Relaxed structures from a DFT study of interstitial Al in AlN (P63mc)

They can include metastable forms and reference structures, such as a clean host or a free molecule. Learned potentials proposed many of the starting structures, and made any amorphous part.

A periodic cell (Al151N150, charge +3), relaxed in r2SCAN:
301
Lattice="15.5355 0 0 -7.7677 13.4541 0 0 0 14.9367" pbc="T T T"
Al -0.003 1.799 0.002
Al 12.425 1.793 0
Al -1.552 4.481 0.002
Al 10.882 4.464 0.003
Al 6.199 12.575 0.003
Al 9.456 9.048 1.61
N -4.548 9.932 1.793
N -0.002 1.788 1.903
N 3.103 1.787 1.899
N 6.206 1.774 1.894
N 9.324 1.781 1.896
N 12.426 1.793 1.902
N 7.759 4.376 1.853
N -1.561 4.487 1.903
N 1.55 4.483 1.899
N 4.662 4.484 1.899
N 10.856 4.506 1.908
N -3.136 7.184 1.901
N -0.009 7.176 1.899
N 3.106 7.179 1.899
N 6.233 7.187 1.909
N 9.225 7.217 1.935
N 7.754 9.764 1.935
N -1.545 9.867 1.896
N 1.531 9.87 1.894
N 4.561 9.915 1.853
N -6.222 12.529 1.901
N 6.222 12.531 1.908
N -3.104 12.565 1.896
N -0.003 12.557 1.894
N 3.096 12.568 1.896
Al 7.71 6.091 2.334
Al 6.022 9.015 2.333
Al 1.549 0.895 2.49
Al 4.655 0.893 2.493
Al 7.766 0.888 2.485
Al 10.874 0.897 2.492
Al 13.982 0.898 2.491
Al 6.183 3.539 2.484
Al 9.34 3.549 2.488
Al -0.005 3.586 2.49
Al 3.094 3.58 2.487
Al 12.429 3.589 2.491
Al -1.559 6.277 2.49
Al 1.54 6.272 2.487
Al 4.628 6.261 2.497
Al 10.876 6.285 2.526
Al -3.08 8.974 2.491
Al -0.007 8.968 2.493
Al 3.049 8.968 2.484
Al -4.644 11.683 2.491
Al -1.551 11.663 2.486
Al 1.544 11.664 2.485
Al 4.636 11.697 2.488
Al 7.773 11.659 2.526
Al 8.013 8.215 3.408
N 7.801 6.416 4.289
N 6.349 8.931 4.289
N 1.555 0.897 4.388
N 4.661 0.899 4.391
N 7.769 0.903 4.384
N 10.876 0.898 4.391
N 13.982 0.899 4.389
N 0 3.589 4.388
N 3.108 3.59 4.385
N 6.225 3.614 4.38
N 9.32 3.608 4.384
N 12.429 3.588 4.389
N -1.554 6.281 4.388
N 1.555 6.28 4.385
N 4.661 6.28 4.391
N 10.888 6.275 4.415
N -3.127 8.969 4.385
N 0.001 8.97 4.391
N 3.134 8.967 4.38
N -4.672 11.644 4.385
N -1.556 11.659 4.386
N 1.558 11.659 4.384
N 4.677 11.65 4.384
N 7.771 11.675 4.415
N 9.249 8.928 4.532
Al 0.001 1.799 4.983
Al 3.107 1.797 4.981
Al 6.218 1.794 4.979
Al 9.32 1.793 4.981
Al 12.43 1.795 4.983
Al -1.55 4.484 4.983
Al 1.551 4.484 4.98
Al 4.65 4.474 4.986
Al 7.776 4.488 4.97
Al 10.892 4.469 4.998
Al 6.161 7.145 5.041
Al -3.083 7.179 5
Al 0.002 7.176 4.981
Al 3.092 7.173 4.986
Al -4.674 9.86 4.984
Al -1.556 9.87 4.982
Al 1.555 9.871 4.979
Al 4.667 9.873 4.97
Al -6.2 12.578 5
Al -3.106 12.555 4.982
Al 0 12.558 4.975
Al 3.104 12.558 4.981
Al 6.209 12.582 4.998
Al 9.434 7.129 5.155
Al 7.783 9.989 5.155
N 0.001 1.794 6.88
N 3.107 1.797 6.876
N 6.217 1.804 6.873
N 9.321 1.803 6.875
N 12.429 1.795 6.879
N -1.554 4.486 6.88
N 1.555 4.487 6.877
N 4.663 4.491 6.878
N 7.77 4.518 6.858
N 10.878 4.489 6.892
N -3.11 7.177 6.897
N 0.002 7.175 6.876
N 3.113 7.176 6.878
N 6.225 7.182 6.901
N -4.673 9.86 6.89
N -1.558 9.864 6.879
N 1.563 9.865 6.873
N 4.69 9.853 6.858
N -6.216 12.555 6.897
N -3.112 12.556 6.879
N 0.002 12.559 6.871
N 3.114 12.554 6.875
N 6.218 12.559 6.892
N 9.33 7.159 6.983
N 7.757 9.883 6.983
Al 1.555 0.907 7.476
Al 4.661 0.901 7.464
Al 7.769 0.897 7.464
Al 10.876 0.899 7.467
Al 13.982 0.907 7.477
Al 0.001 3.59 7.471
Al 3.104 3.588 7.471
Al 6.214 3.591 7.467
Al 9.323 3.59 7.473
Al 12.436 3.584 7.477
Al -1.545 6.277 7.476
Al 1.551 6.277 7.471
Al 4.648 6.272 7.49
Al 7.764 6.273 7.536
Al 10.904 6.26 7.534
Al -3.106 8.973 7.486
Al 0.003 8.969 7.464
Al 3.109 8.969 7.467
Al 6.207 8.971 7.536
Al 9.332 8.976 7.536
Al -4.658 11.661 7.486
Al -1.551 11.663 7.464
Al 1.554 11.662 7.464
Al 4.663 11.662 7.473
Al 7.766 11.696 7.534
N 1.553 0.9 9.372
N 4.66 0.901 9.361
N 7.768 0.898 9.36
N 10.876 0.898 9.364
N 13.981 0.898 9.374
N 0 3.589 9.369
N 3.107 3.59 9.367
N 6.218 3.594 9.365
N 9.317 3.593 9.371
N 12.428 3.588 9.374
N -1.552 6.278 9.372
N 1.555 6.279 9.367
N 4.662 6.281 9.379
N 7.765 6.28 9.422
N 10.876 6.277 9.419
N -3.111 8.972 9.389
N 0.003 8.968 9.361
N 3.113 8.971 9.365
N 6.214 8.967 9.422
N 9.322 8.971 9.431
N -4.662 11.657 9.389
N -1.551 11.663 9.359
N 1.554 11.661 9.36
N 4.662 11.656 9.371
N 7.766 11.663 9.419
Al 6.215 1.792 9.948
Al -1.543 9.873 9.948
Al 1.551 9.87 9.948
Al -3.097 12.564 9.948
Al -0.001 1.798 9.962
Al 3.108 1.797 9.956
Al 9.32 1.789 9.952
Al 12.427 1.794 9.96
Al -1.551 4.483 9.962
Al 1.552 4.485 9.958
Al 4.657 4.48 9.958
Al 7.766 4.471 9.977
Al 10.878 4.472 9.972
Al -3.094 7.173 9.971
Al 0.002 7.176 9.956
Al 3.1 7.176 9.958
Al 6.202 7.169 9.993
Al 9.325 7.174 10.003
Al -4.652 9.872 9.991
Al 4.647 9.873 9.977
Al 7.768 9.872 10.003
Al -6.21 12.571 9.971
Al 0.002 12.559 9.95
Al 3.102 12.56 9.952
Al 6.204 12.568 9.972
N 6.215 1.791 11.846
N -1.543 9.873 11.844
N 1.551 9.869 11.846
N -3.097 12.565 11.844
N -0.003 1.795 11.862
N 3.105 1.794 11.856
N 9.32 1.791 11.851
N 12.426 1.794 11.86
N -1.555 4.483 11.862
N 1.55 4.484 11.858
N 4.655 4.482 11.858
N 7.766 4.475 11.876
N 10.874 4.479 11.869
N -3.103 7.169 11.867
N -0.002 7.175 11.856
N 3.102 7.174 11.858
N 6.204 7.171 11.893
N 9.317 7.183 11.934
N -4.659 9.868 11.916
N 4.65 9.871 11.876
N 7.771 9.86 11.934
N -6.219 12.566 11.867
N 0.001 12.559 11.851
N 3.103 12.56 11.851
N 6.209 12.561 11.869
Al 1.551 0.91 12.449
Al 4.662 0.902 12.436
Al 7.767 0.895 12.438
Al 10.873 0.897 12.441
Al -0.002 3.588 12.448
Al 3.098 3.585 12.444
Al 6.199 3.573 12.435
Al 9.328 3.572 12.442
Al -1.545 6.271 12.449
Al 1.546 6.274 12.444
Al 4.638 6.266 12.448
Al 7.748 6.257 12.443
Al 10.894 6.263 12.446
Al -3.069 8.96 12.421
Al 0.004 8.969 12.436
Al 3.086 8.965 12.435
Al 6.185 8.965 12.443
Al -4.651 11.699 12.421
Al -1.548 11.664 12.437
Al 1.551 11.662 12.438
Al 4.649 11.675 12.442
Al 7.763 11.686 12.446
Al 13.979 0.905 12.45
Al 12.433 3.582 12.45
Al 9.333 8.977 12.471
N 4.658 0.907 14.337
N 7.766 0.897 14.342
N 10.875 0.898 14.342
N -0.005 3.586 14.35
N 3.098 3.585 14.347
N 6.192 3.571 14.334
N 9.33 3.576 14.342
N 1.546 6.273 14.347
N -3.054 8.953 14.313
N 0.006 8.964 14.337
N 3.081 8.96 14.334
N -4.649 11.716 14.313
N -1.555 11.66 14.343
N 1.552 11.66 14.342
N 4.654 11.675 14.342
N 1.547 0.899 14.352
N 13.98 0.899 14.354
N 12.428 3.586 14.354
N 7.738 6.245 14.367
N -1.556 6.273 14.352
N 4.644 6.27 14.356
N 10.878 6.269 14.36
N 6.169 8.962 14.367
N 7.76 11.669 14.36
N 9.342 8.982 14.539
Al -4.494 9.964 14.814
Al 3.103 1.794 14.933
Al 6.209 1.781 14.928
Al 9.323 1.779 14.93
Al 7.754 4.412 14.883
Al 1.545 4.481 14.934
Al 4.645 4.469 14.929
Al 9.305 7.075 14.857
Al -3.092 7.171 14.935
Al -0.002 7.174 14.933
Al 3.085 7.171 14.929
Al 6.181 7.157 14.903
Al -1.519 9.87 14.932
Al 1.538 9.87 14.928
Al 4.59 9.893 14.883
Al 7.671 9.904 14.857
Al -6.211 12.573 14.935
Al -3.088 12.587 14.932
Al 0 12.558 14.93
Al 3.094 12.567 14.93

A periodic cell (Al151N150, charge +1), relaxed in r2SCAN:
301
Lattice="15.5355 0 0 -7.7677 13.4541 0 0 0 14.9367" pbc="T T T"
Al -1.546 4.441 -0.001
Al 1.543 4.441 -0.001
Al 7.766 4.491 -0.001
Al -3.103 7.164 0
Al -0.001 7.16 0.002
Al 3.1 7.164 0
Al -1.553 9.861 0
Al 1.55 9.861 0
Al -0.001 12.557 -0.001
Al -0.001 0.222 1.362
N 3.133 1.811 1.904
N 6.223 1.803 1.9
N 9.31 1.803 1.9
N 12.4 1.811 1.904
N -1.544 4.456 1.91
N 1.541 4.456 1.91
N 4.664 4.493 1.901
N 7.766 4.492 1.9
N 10.869 4.493 1.901
N -3.107 7.175 1.901
N -0.001 7.169 1.903
N 3.105 7.175 1.901
N 6.213 7.177 1.899
N 9.32 7.177 1.899
N -4.677 9.887 1.899
N -1.557 9.868 1.9
N 1.554 9.868 1.9
N 4.674 9.887 1.899
N 7.766 9.856 1.897
N -3.124 12.568 1.9
N -0.001 12.559 1.9
N 3.121 12.568 1.9
N -6.284 12.642 1.958
N 6.281 12.642 1.958
N -0.001 1.712 2.416
Al 4.692 0.907 2.494
Al 7.766 0.898 2.489
Al 10.841 0.907 2.494
Al 3.122 3.611 2.501
Al 6.218 3.596 2.49
Al 9.314 3.596 2.49
Al 12.411 3.611 2.501
Al -1.553 6.271 2.489
Al 1.55 6.271 2.489
Al 4.66 6.284 2.489
Al 7.766 6.281 2.49
Al 10.873 6.284 2.489
Al -3.109 8.973 2.485
Al -0.001 8.967 2.488
Al 3.107 8.973 2.485
Al 6.206 8.956 2.492
Al 9.327 8.956 2.492
Al -4.667 11.673 2.49
Al -1.557 11.66 2.485
Al 1.554 11.66 2.485
Al 4.664 11.673 2.49
Al -0.001 3.585 2.562
Al 7.766 11.539 2.63
Al 1.739 0.997 2.774
Al 13.794 0.997 2.774
N 4.669 0.904 4.398
N 7.766 0.896 4.386
N 10.864 0.904 4.398
N 3.11 3.587 4.407
N 6.215 3.593 4.389
N 9.317 3.593 4.389
N 12.423 3.587 4.407
N -1.559 6.282 4.389
N 1.556 6.282 4.389
N 4.66 6.285 4.387
N 7.766 6.284 4.389
N 10.873 6.285 4.387
N -3.111 8.973 4.383
N -0.001 8.97 4.386
N 3.108 8.973 4.383
N 6.215 8.973 4.391
N 9.317 8.973 4.391
N -4.669 11.664 4.389
N -1.557 11.662 4.384
N 1.554 11.662 4.384
N 4.666 11.664 4.389
N -0.001 3.626 4.459
N 7.766 11.654 4.473
N 1.625 0.892 4.585
N 13.907 0.892 4.585
Al -0.001 1.812 4.995
Al 6.227 1.801 4.982
Al 9.306 1.801 4.982
Al -1.562 4.502 5.01
Al 1.559 4.502 5.01
Al 4.669 4.497 4.983
Al 7.766 4.491 4.982
Al 10.864 4.497 4.983
Al -3.109 7.181 4.978
Al -0.001 7.177 4.978
Al 3.106 7.181 4.978
Al 6.212 7.174 4.981
Al 9.32 7.174 4.981
Al 7.766 9.835 5.024
Al -4.658 9.863 4.98
Al -1.554 9.867 4.976
Al 1.551 9.867 4.976
Al 4.655 9.863 4.98
Al -3.102 12.559 4.981
Al -0.001 12.557 4.976
Al 3.099 12.559 4.981
Al 3.17 1.824 5.081
Al 12.362 1.824 5.082
Al -6.193 12.536 5.064
Al 6.19 12.536 5.064
N -0.001 1.799 6.908
N 3.135 1.81 6.949
N 6.221 1.799 6.876
N 9.312 1.799 6.876
N 12.398 1.81 6.949
N -1.562 4.494 6.9
N 1.559 4.494 6.9
N 4.668 4.494 6.878
N 7.766 4.49 6.879
N 10.865 4.494 6.878
N -3.109 7.178 6.877
N -0.001 7.177 6.878
N 3.106 7.178 6.877
N 6.213 7.176 6.877
N 9.32 7.176 6.877
N -4.659 9.864 6.877
N -1.554 9.866 6.875
N 1.551 9.866 6.875
N 4.656 9.864 6.877
N 7.766 9.851 6.903
N -6.21 12.542 6.938
N 6.207 12.542 6.938
N -3.104 12.556 6.876
N -0.001 12.558 6.875
N 3.102 12.556 6.876
Al 1.558 0.904 7.479
Al 4.688 0.89 7.483
Al 7.766 0.896 7.471
Al 10.845 0.89 7.483
Al 13.975 0.904 7.479
Al -0.001 3.597 7.476
Al 3.119 3.616 7.487
Al 6.217 3.592 7.471
Al 9.316 3.592 7.471
Al 12.414 3.616 7.487
Al -1.555 6.289 7.476
Al 1.552 6.289 7.476
Al 4.66 6.285 7.472
Al 7.766 6.281 7.471
Al 10.873 6.285 7.472
Al -3.104 8.968 7.47
Al -0.001 8.97 7.469
Al 3.101 8.968 7.47
Al 6.203 8.961 7.476
Al 9.33 8.961 7.476
Al -4.642 11.648 7.484
Al 4.639 11.648 7.484
Al 7.766 11.641 7.493
Al -1.549 11.656 7.469
Al 1.547 11.656 7.469
N 1.561 0.898 9.386
N 4.686 0.885 9.363
N 7.766 0.894 9.367
N 10.846 0.885 9.363
N 13.972 0.898 9.386
N -0.001 3.593 9.38
N 3.115 3.613 9.366
N 6.215 3.589 9.369
N 9.318 3.589 9.369
N 12.418 3.613 9.367
N -1.553 6.286 9.373
N 1.551 6.286 9.373
N 4.659 6.284 9.37
N 7.766 6.281 9.369
N 10.874 6.284 9.37
N -3.103 8.966 9.369
N -0.001 8.968 9.37
N 3.1 8.966 9.369
N 6.204 8.964 9.368
N 9.329 8.964 9.368
N -4.641 11.648 9.371
N 4.638 11.648 9.371
N 7.766 11.642 9.375
N -1.549 11.655 9.368
N 1.546 11.655 9.368
Al -0.001 1.799 9.942
Al 3.144 1.813 9.903
Al 12.389 1.813 9.903
Al 7.766 9.842 9.944
Al -6.203 12.535 9.919
Al 6.201 12.535 9.919
Al 6.223 1.797 9.962
Al 9.31 1.797 9.962
Al -1.561 4.494 9.953
Al 1.558 4.494 9.953
Al 4.668 4.494 9.964
Al 7.766 4.487 9.96
Al 10.864 4.494 9.964
Al -3.107 7.175 9.964
Al -0.001 7.178 9.966
Al 3.105 7.175 9.964
Al 6.212 7.173 9.962
Al 9.321 7.173 9.962
Al -4.654 9.856 9.961
Al -1.552 9.863 9.961
Al 1.549 9.863 9.961
Al 4.651 9.856 9.961
Al -3.094 12.554 9.961
Al -0.001 12.556 9.96
Al 3.092 12.554 9.961
N 3.171 1.827 11.773
N 12.361 1.827 11.773
N 7.766 9.834 11.831
N -6.201 12.524 11.807
N 6.198 12.524 11.807
N -0.001 1.781 11.87
N 6.226 1.799 11.858
N 9.307 1.799 11.858
N -1.562 4.484 11.852
N 1.56 4.484 11.852
N 4.669 4.494 11.86
N 7.766 4.489 11.858
N 10.863 4.494 11.86
N -3.106 7.172 11.865
N -0.001 7.169 11.867
N 3.103 7.172 11.865
N 6.212 7.172 11.859
N 9.321 7.172 11.86
N -4.656 9.854 11.86
N -1.553 9.863 11.863
N 1.551 9.863 11.863
N 4.653 9.854 11.86
N -3.1 12.558 11.86
N -0.001 12.556 11.861
N 3.098 12.558 11.86
Al 1.646 0.888 12.264
Al 13.887 0.889 12.264
Al 4.676 0.905 12.437
Al 7.766 0.896 12.45
Al 10.857 0.905 12.437
Al -0.001 3.611 12.408
Al 3.12 3.59 12.432
Al 6.218 3.592 12.448
Al 9.315 3.592 12.448
Al 12.412 3.59 12.432
Al 7.766 6.279 12.447
Al 6.211 8.961 12.443
Al 9.322 8.961 12.443
Al -4.646 11.647 12.425
Al 4.643 11.647 12.425
Al 7.766 11.63 12.358
Al -1.556 6.273 12.455
Al 1.553 6.273 12.455
Al 4.661 6.28 12.451
Al 10.872 6.28 12.451
Al -3.103 8.962 12.452
Al -0.001 8.964 12.452
Al 3.101 8.962 12.452
Al -1.55 11.657 12.451
Al 1.548 11.657 12.451
N 1.736 0.91 14.101
N 13.796 0.91 14.101
N 7.766 11.604 14.248
N 4.69 0.901 14.344
N 7.766 0.894 14.349
N 10.842 0.901 14.344
N -0.001 3.522 14.32
N 3.119 3.592 14.341
N 6.217 3.593 14.349
N 9.316 3.593 14.349
N 12.414 3.592 14.341
N 7.766 6.282 14.348
N 6.211 8.964 14.346
N 9.322 8.964 14.346
N -4.66 11.657 14.339
N 4.658 11.657 14.339
Al -0.001 1.629 14.39
N -1.55 6.25 14.357
N 1.547 6.25 14.357
N 4.659 6.281 14.35
N 10.873 6.281 14.35
N -3.108 8.963 14.354
N -0.001 8.958 14.353
N 3.105 8.963 14.354
N -1.555 11.656 14.352
N 1.552 11.656 14.352
Al -6.226 12.602 14.738
Al 6.223 12.602 14.738
Al 3.14 1.802 14.904
Al 6.227 1.8 14.934
Al 9.306 1.8 14.934
Al 12.393 1.802 14.904
Al 4.664 4.49 14.933
Al 10.868 4.49 14.933
Al 6.212 7.173 14.934
Al 9.321 7.173 14.934
Al -4.664 9.864 14.929
Al 4.661 9.864 14.929
Al 7.766 9.855 14.912
Al -3.105 12.564 14.926
Al 3.103 12.564 14.926

A periodic cell (Al151N150, net moment 1 μB), relaxed in r2SCAN:
301
Lattice="15.5355 0 0 -7.7677 13.4541 0 0 0 14.9367" pbc="T T T"
Al 7.767 4.487 0.001
Al -3.106 7.171 0.001
Al -0.001 7.165 -0.001
Al 3.105 7.171 0.001
Al 6.211 7.169 -0.001
Al 9.323 7.169 -0.001
Al -1.556 9.866 0.002
Al 1.555 9.866 0.002
Al -0.001 12.558 0.002
Al -0.001 0.403 1.395
N 3.137 1.804 1.921
N 6.227 1.804 1.9
N 9.307 1.804 1.9
N 12.397 1.804 1.921
N -1.536 4.443 1.904
N 1.535 4.443 1.904
N 4.662 4.491 1.902
N 7.767 4.493 1.902
N 10.872 4.491 1.902
N -3.105 7.172 1.901
N -0.001 7.165 1.901
N 3.104 7.172 1.901
N 6.215 7.181 1.901
N 9.32 7.181 1.901
N -4.675 9.889 1.901
N -1.555 9.866 1.902
N 1.554 9.866 1.902
N 4.674 9.889 1.901
N 7.767 9.879 1.896
N -3.117 12.567 1.905
N -0.001 12.558 1.903
N 3.115 12.567 1.905
N -6.265 12.667 1.98
N 6.263 12.668 1.98
Al 4.699 0.906 2.498
Al 7.767 0.898 2.49
Al 10.835 0.906 2.498
Al 3.116 3.602 2.502
Al 6.218 3.595 2.491
Al 9.317 3.595 2.491
Al 12.418 3.602 2.502
Al -1.549 6.259 2.486
Al 1.548 6.259 2.486
Al 4.66 6.283 2.488
Al 7.767 6.283 2.49
Al 10.874 6.283 2.488
Al -3.11 8.972 2.485
Al -0.001 8.962 2.488
Al 3.108 8.972 2.485
Al 6.211 8.967 2.49
Al 9.323 8.967 2.49
Al -4.667 11.678 2.496
Al -1.556 11.659 2.488
Al 1.554 11.659 2.488
Al 4.665 11.678 2.496
Al -0.001 3.535 2.566
Al 7.767 11.594 2.6
Al 1.787 0.947 2.841
Al 13.747 0.947 2.841
N -0.001 1.641 2.775
N 4.688 0.902 4.402
N 7.767 0.894 4.388
N 10.846 0.902 4.402
N 3.115 3.586 4.411
N 6.218 3.592 4.391
N 9.316 3.592 4.391
N 12.419 3.586 4.411
N -1.562 6.283 4.387
N 1.561 6.283 4.387
N 4.663 6.285 4.386
N 7.767 6.283 4.389
N 10.871 6.285 4.386
N -3.107 8.969 4.383
N -0.001 8.968 4.387
N 3.105 8.969 4.383
N 6.216 8.972 4.39
N 9.318 8.972 4.39
N -4.654 11.648 4.397
N 4.653 11.648 4.397
N -1.553 11.658 4.388
N 1.551 11.658 4.388
N -0.001 3.658 4.474
N 7.767 11.658 4.463
N 1.694 0.859 4.654
N 13.84 0.859 4.654
Al -0.001 1.784 4.876
Al 6.234 1.8 4.987
Al 9.3 1.8 4.987
Al -1.561 4.502 5.011
Al 1.56 4.502 5.011
Al 4.67 4.497 4.983
Al 7.767 4.491 4.983
Al 10.864 4.497 4.983
Al -3.108 7.178 4.976
Al -0.001 7.172 4.973
Al 3.107 7.178 4.976
Al 6.214 7.175 4.98
Al 9.32 7.175 4.98
Al 7.767 9.843 5.013
Al -4.653 9.856 4.981
Al -1.553 9.864 4.977
Al 1.551 9.864 4.977
Al 4.651 9.856 4.981
Al -3.099 12.556 4.986
Al -0.001 12.555 4.98
Al 3.098 12.556 4.986
Al 3.198 1.825 5.102
Al 12.336 1.825 5.102
Al -6.181 12.514 5.077
Al 6.18 12.514 5.077
N -0.001 1.794 6.86
N 6.226 1.798 6.882
N 9.308 1.798 6.882
N -1.569 4.497 6.901
N 1.568 4.497 6.901
N 4.674 4.496 6.878
N 7.767 4.489 6.881
N 10.86 4.496 6.878
N -3.11 7.178 6.876
N -0.001 7.178 6.873
N 3.109 7.178 6.876
N 6.214 7.174 6.877
N 9.32 7.174 6.877
N 7.767 9.845 6.896
N -4.655 9.858 6.878
N -1.553 9.865 6.878
N 1.552 9.865 6.878
N 4.654 9.858 6.878
N -6.207 12.523 6.947
N 6.206 12.523 6.947
N -3.101 12.555 6.882
N -0.001 12.557 6.881
N 3.099 12.555 6.882
N 3.154 1.817 6.964
N 12.381 1.817 6.964
Al 1.555 0.905 7.438
Al 13.98 0.905 7.438
Al -0.001 3.583 7.441
Al 4.693 0.888 7.494
Al 7.767 0.896 7.479
Al 10.841 0.888 7.494
Al 3.124 3.617 7.488
Al 6.218 3.591 7.475
Al 9.316 3.591 7.475
Al 12.41 3.617 7.488
Al -1.554 6.289 7.472
Al 1.553 6.289 7.472
Al 4.661 6.284 7.472
Al 7.767 6.28 7.471
Al 10.873 6.284 7.472
Al -3.103 8.966 7.473
Al -0.001 8.968 7.47
Al 3.102 8.966 7.473
Al 6.204 8.96 7.474
Al 9.33 8.96 7.474
Al -4.638 11.643 7.488
Al 4.637 11.643 7.488
Al 7.767 11.633 7.495
Al -1.549 11.655 7.475
Al 1.548 11.655 7.475
N 1.561 0.898 9.353
N 4.689 0.883 9.372
N 7.767 0.894 9.376
N 10.846 0.883 9.372
N 13.973 0.898 9.353
N -0.001 3.6 9.352
N 3.12 3.613 9.364
N 6.216 3.588 9.374
N 9.318 3.588 9.374
N 12.414 3.613 9.364
N -1.554 6.295 9.365
N 1.552 6.295 9.365
N 4.66 6.283 9.37
N 7.767 6.279 9.37
N 10.874 6.283 9.37
N -3.103 8.968 9.372
N -0.001 8.971 9.371
N 3.102 8.968 9.372
N 6.202 8.96 9.365
N 9.332 8.96 9.365
N -4.637 11.646 9.371
N 4.635 11.646 9.371
N 7.767 11.635 9.37
N -1.549 11.655 9.374
N 1.547 11.655 9.374
Al -0.001 1.8 9.908
Al 3.134 1.808 9.898
Al 12.4 1.808 9.898
Al -1.562 4.497 9.93
Al 1.561 4.497 9.93
Al 7.767 9.839 9.939
Al -6.205 12.541 9.905
Al 6.203 12.541 9.905
Al 6.221 1.795 9.971
Al 9.313 1.795 9.971
Al 4.667 4.492 9.967
Al 7.767 4.486 9.964
Al 10.867 4.492 9.967
Al -3.107 7.177 9.965
Al -0.001 7.179 9.964
Al 3.106 7.177 9.965
Al 6.212 7.172 9.963
Al 9.322 7.172 9.963
Al -4.655 9.859 9.966
Al -1.552 9.864 9.965
Al 1.551 9.864 9.965
Al 4.654 9.859 9.966
Al -3.097 12.552 9.971
Al -0.001 12.555 9.968
Al 3.096 12.552 9.971
N -0.001 1.801 11.817
N 3.157 1.822 11.771
N 12.377 1.822 11.771
N -1.574 4.499 11.82
N 1.573 4.499 11.82
N 7.767 9.821 11.818
N -6.208 12.528 11.786
N 6.207 12.528 11.786
N 6.222 1.796 11.867
N 9.312 1.796 11.867
N 4.669 4.491 11.863
N 7.767 4.486 11.862
N 10.865 4.491 11.863
N -3.109 7.178 11.865
N -0.001 7.174 11.865
N 3.107 7.178 11.865
N 6.212 7.168 11.86
N 9.322 7.168 11.86
N -4.66 9.861 11.865
N -1.554 9.866 11.867
N 1.553 9.866 11.867
N 4.659 9.861 11.865
N -3.107 12.558 11.869
N -0.001 12.555 11.868
N 3.106 12.558 11.869
Al 1.615 0.89 12.27
Al 13.919 0.89 12.27
Al -0.001 3.631 12.35
Al 7.767 11.624 12.341
Al 4.66 0.906 12.444
Al 10.874 0.906 12.444
Al 3.112 3.586 12.426
Al 12.423 3.586 12.426
Al 7.767 6.277 12.449
Al 6.214 8.96 12.444
Al 9.32 8.96 12.444
Al -4.666 11.66 12.44
Al 4.665 11.66 12.44
Al 7.767 0.896 12.456
Al 6.216 3.59 12.452
Al 9.318 3.59 12.452
Al -1.557 6.275 12.451
Al 1.555 6.275 12.451
Al 4.66 6.278 12.453
Al 10.874 6.278 12.453
Al -3.108 8.969 12.456
Al -0.001 8.967 12.454
Al 3.107 8.969 12.456
Al -1.555 11.66 12.457
Al 1.554 11.66 12.457
N 1.698 0.901 14.097
N 13.836 0.901 14.097
N -0.001 3.634 14.222
N 7.767 11.563 14.211
N 3.11 3.587 14.338
N 12.424 3.587 14.338
N 6.21 8.954 14.347
N 9.324 8.954 14.347
N 4.674 0.906 14.351
N 7.767 0.896 14.353
N 10.86 0.906 14.351
N 6.216 3.592 14.353
N 9.319 3.592 14.353
N -1.557 6.268 14.354
N 1.556 6.268 14.354
N 4.659 6.277 14.352
N 7.767 6.278 14.35
N 10.875 6.277 14.352
N -3.113 8.972 14.357
N -0.001 8.966 14.355
N 3.112 8.972 14.357
N -4.688 11.67 14.353
N -1.561 11.661 14.358
N 1.56 11.661 14.358
N 4.687 11.67 14.353
Al -0.001 1.758 14.47
Al -6.29 12.609 14.784
Al 6.289 12.609 14.784
Al 3.099 1.791 14.914
Al 6.219 1.797 14.935
Al 9.316 1.797 14.935
Al 12.435 1.791 14.914
Al -1.539 4.454 14.924
Al 1.537 4.454 14.924
Al 4.656 4.483 14.933
Al 10.878 4.483 14.933
Al 7.767 9.848 14.906
Al -4.673 9.876 14.931
Al 4.672 9.876 14.931
Al -3.124 12.567 14.931
Al 3.122 12.567 14.931
